Relaxed structures: P63/mmc Mg(0001) on F-43m InP(111)A

7 cells of Mg(0001) on 4 of InP(111)A, with [1-540] along [10-1]; the film is strained by +0.1% and +0.1% in the plane and +0.1% along its normal. The learned potential PET-MAD placed the film on the substrate, for up to three pairs of terminations. DFT then relaxed up to 6 Å on each side of the interface, with the rest of the substrate held and the rest of the film rigid, and the same atoms of each slab alone.

The interface (In28Mg35P28), relaxed in r2SCAN+rVV10:
91
Lattice="8.3241 0 0 4.162 7.2089 0 0 0 48" pbc="T T F"
P 4.209 2.432 6.628
P 8.28 2.431 6.625
P 6.242 5.951 6.625
In 0.385 0.223 7.726
In 3.786 0.215 7.719
In 2.081 3.165 7.725
In 6.245 3.604 7.701
P 10.407 3.626 10.235
P 8.344 7.197 10.234
P 12.468 7.197 10.236
P 6.245 3.603 10.262
In 2.082 1.201 11.101
In 6.243 1.217 11.086
In 4.178 4.798 11.086
In 8.311 4.798 11.085
P 2.081 1.202 13.642
P 6.243 1.202 13.642
P 4.162 4.806 13.642
P 8.324 4.806 13.642
In 4.162 2.403 14.491
In 8.324 2.403 14.491
In 6.243 6.007 14.491
In 10.405 6.007 14.491
P 4.162 2.403 17.04
P 8.324 2.403 17.04
P 6.243 6.007 17.04
P 10.405 6.007 17.04
In 0 0 17.889
In 4.162 0 17.889
In 2.081 3.604 17.889
In 6.243 3.604 17.889
P 0 0 20.438
P 4.162 0 20.438
P 2.081 3.604 20.438
P 6.243 3.604 20.438
In 2.081 1.202 21.288
In 6.243 1.202 21.288
In 4.162 4.806 21.288
In 8.324 4.806 21.288
P 2.081 1.202 23.836
P 6.243 1.202 23.836
P 4.162 4.806 23.836
P 8.324 4.806 23.836
In 4.16 2.405 24.694
In 8.323 2.41 24.678
In 6.252 6 24.684
In 10.392 5.999 24.679
P 8.335 2.348 27.233
P 10.279 5.945 27.223
P 6.278 5.963 27.238
P 4.158 2.433 27.274
In 4.1 7.094 27.897
In 6.337 3.578 28.242
In 4.12 0.014 28.275
In 10.328 3.577 28.281
Mg 4.249 2.547 30.07
P 4.085 6.964 30.463
Mg 5.887 5.325 30.798
Mg 11.028 4.988 30.938
Mg 8.446 4.039 30.967
Mg 1.715 1.412 31.052
Mg 6.843 1.698 31.094
Mg 8.587 7.016 31.2
Mg 3.379 3.196 33.32
Mg 3.986 6.422 33.375
Mg 2.743 0.123 33.645
Mg 8.695 2.287 33.621
Mg 6.35 4.248 33.578
Mg 9.39 5.317 33.604
Mg 5.687 1.167 33.723
Mg 7.532 0.905 36.136
Mg 2.181 1.935 36.136
Mg 5.154 2.965 36.136
Mg 8.127 3.995 36.136
Mg 11.1 5.024 36.136
Mg 5.748 6.054 36.136
Mg 8.721 7.084 36.136
Mg 2.776 0.216 38.731
Mg 5.748 1.246 38.731
Mg 8.721 2.276 38.731
Mg 3.37 3.306 38.731
Mg 6.343 4.335 38.731
Mg 9.316 5.365 38.731
Mg 3.965 6.395 38.731
Mg 7.532 0.904 41.347
Mg 2.181 1.934 41.347
Mg 5.154 2.964 41.347
Mg 8.127 3.994 41.347
Mg 11.1 5.024 41.347
Mg 5.749 6.054 41.347
Mg 8.721 7.083 41.347

The strained slab of P63/mmc Mg(0001) alone (Mg35), relaxed in r2SCAN+rVV10:
35
Lattice="8.3241 0 0 4.162 7.2089 0 0 0 24" pbc="T T F"
Mg 7.503 0.766 6.758
Mg 2.152 1.796 6.758
Mg 5.125 2.826 6.757
Mg 8.098 3.856 6.757
Mg 11.071 4.886 6.757
Mg 5.72 5.916 6.758
Mg 8.693 6.945 6.757
Mg 2.728 0.064 9.417
Mg 5.701 1.094 9.417
Mg 8.674 2.124 9.417
Mg 3.323 3.154 9.417
Mg 6.296 4.183 9.416
Mg 9.268 5.213 9.416
Mg 3.917 6.243 9.417
Mg 7.491 0.762 11.998
Mg 2.14 1.792 11.998
Mg 5.113 2.822 11.998
Mg 8.086 3.852 11.998
Mg 11.059 4.882 11.998
Mg 5.707 5.912 11.998
Mg 8.68 6.941 11.998
Mg 2.734 0.073 14.593
Mg 5.707 1.103 14.593
Mg 8.68 2.133 14.593
Mg 3.329 3.163 14.593
Mg 6.302 4.193 14.593
Mg 9.275 5.223 14.593
Mg 3.924 6.253 14.593
Mg 7.491 0.762 17.209
Mg 2.14 1.792 17.209
Mg 5.113 2.821 17.209
Mg 8.086 3.851 17.209
Mg 11.059 4.881 17.209
Mg 5.707 5.911 17.209
Mg 8.68 6.941 17.209
